Relaxed surfaces of Zn2AlScS4Se (R3m)

Miller indices refer to the conventional cell with roughly a = 3.9 Å, c = 42.9 Å. A slab's termination, or an adsorbate's site, needn't be the most stable one. Unless it was free, the lattice is the bulk crystal's, which may come from another functional.

A (0001) slab (1 Al, 4 S, 1 Sc, 1 Se and 2 Zn atoms), relaxed in r2SCAN+rVV10 with the first 2 atoms held:
9
Lattice="3.8904 0 0 -1.9452 3.3692 0 0 0 26.4078" pbc="T T F"
Sc 0 0 11.981
S 1.945 1.123 13.33
Se 0 0 7.435
Zn 0 2.246 8.272
S 0 2.246 10.744
Zn 1.945 1.123 15.551
S 0 2.246 16.42
Al 0 2.246 18.668
S 1.945 1.123 19.408

A (11-20) slab (6 Al, 24 S, 6 Sc, 6 Se and 12 Zn atoms), relaxed in r2SCAN+rVV10:
54
Lattice="6.7383 0 0 2.2461 14.061 0 0 0 24.626" pbc="T T F"
Se 4.35 5.647 7.076
S 7.075 3.202 7.289
S 4.463 0.994 7.374
S 6.451 9.133 7.454
S 2.345 11.861 7.485
Al 4.899 3.291 7.733
Zn 6.25 6.888 7.832
Zn 6.462 0.021 7.909
Sc 4.423 10.515 7.897
Zn 3.424 6.6 9.202
Sc 7.823 10.432 9.247
Zn 3.375 0.174 9.25
Al 1.151 3.289 9.33
Se 1.092 5.947 9.352
S 3.28 9.042 9.434
S 1.161 0.826 9.524
S 5.651 11.884 9.497
S 3.456 3.41 9.569
S 4.575 0.605 11.314
Se 4.535 6.074 11.269
S 6.744 9.173 11.266
S 2.253 11.713 11.296
Al 4.56 2.877 11.429
S 6.755 3.462 11.372
Zn 6.787 6.847 11.404
Zn 2.351 13.983 11.379
Sc 4.486 10.394 11.453
Al 1.191 2.877 13.197
Zn 3.417 6.847 13.222
Sc 7.856 10.394 13.173
Zn 5.721 13.983 13.247
S 1.206 0.605 13.312
S 3.386 3.462 13.254
S 5.622 11.713 13.329
Se 1.166 6.074 13.357
S 3.374 9.173 13.36
S 4.53 0.826 15.102
S 6.825 3.41 15.057
S 2.282 11.884 15.129
S 6.649 9.042 15.192
Al 4.52 3.289 15.296
Se 4.461 5.947 15.274
Zn 6.745 0.174 15.376
Zn 6.793 6.6 15.424
Sc 4.454 10.432 15.379
Zn 3.093 0.021 16.717
Sc 7.792 10.515 16.729
Zn 2.881 6.888 16.794
Al 1.53 3.291 16.893
S 5.714 11.861 17.141
S 3.082 9.133 17.172
S 1.094 0.994 17.252
S 3.706 3.202 17.337
Se 0.98 5.647 17.55

A (10-11) slab (4 Al, 16 S, 4 Sc, 4 Se and 8 Zn atoms), relaxed in r2SCAN+rVV10 with the first 14 atoms held:
36
Lattice="3.8904 0 0 -1.9452 14.1058 0 0 0 29.1671" pbc="T T F"
S 1.945 3.611 11.916
Zn 1.945 0.301 12.18
S 0 12.107 12.364
Sc 1.945 10.852 13.59
Se 1.945 6.335 13.951
Al 1.945 3.634 14.167
S 1.945 1.226 14.359
S 0 9.63 14.815
Zn 0 7.308 15
S 0 3.88 15.274
Zn 0 0.57 15.538
S 1.945 12.376 15.722
Sc 0 11.12 16.949
Se 0 6.604 17.31
S 1.945 0.344 7.892
Zn 1.945 13.493 8.764
S 0 3.274 8.895
S 1.945 11.25 8.881
Al 1.945 1.938 9.398
Se 0 6.64 10.314
Sc 0 10.65 10.354
Al 0 4.411 10.821
S 0 0.658 10.888
S 1.945 9.405 11.566
Zn 1.945 7.131 11.712
S 0 1.484 17.634
Al 0 4.093 17.645
S 1.945 9.8 18.088
Zn 1.945 0.633 18.321
Zn 1.945 7.356 18.538
S 1.945 3.919 18.744
S 0 12.633 19.088
Sc 1.945 11.19 20.134
Se 1.945 7.022 20.92
Zn 0 8.329 21.203
S 0 10.541 21.587

A (01-12) slab (4 Al, 16 S, 4 Sc, 4 Se and 8 Zn atoms), relaxed in r2SCAN+rVV10 with the first 16 atoms held:
36
Lattice="3.8904 0 0 0 14.2393 0 0 0 27.3056" pbc="T T F"
Al 1.945 2.271 11.158
S 0 10.931 11.404
Se 1.945 4.947 11.585
Zn 0 13.209 11.768
S 0 2.249 12.292
Sc 1.945 9.421 12.3
Zn 0 5.645 12.834
S 0 7.945 13.202
S 0 13.594 14.104
Al 0 1.74 14.485
S 1.945 10.4 14.731
Se 0 4.416 14.912
Zn 1.945 12.678 15.095
S 1.945 1.717 15.619
Sc 0 8.89 15.627
Zn 1.945 5.113 16.161
S 0 0.664 7.339
Se 0 5.338 7.734
Al 0 2.851 7.968
S 1.945 11.492 8.212
Zn 1.945 13.87 8.276
S 1.945 2.917 9.087
Sc 0 10.118 9.071
Zn 1.945 5.923 9.216
S 1.945 8.412 9.828
S 1.945 14.129 10.775
S 1.945 7.411 16.499
S 1.945 13.068 17.398
Zn 0 12.062 17.827
Al 1.945 1.263 17.893
S 0 9.858 18.14
Se 1.945 4.042 18.389
Sc 1.945 8.238 18.811
S 0 1.14 18.981
Zn 0 5.149 19.094
S 0 7.178 20.027
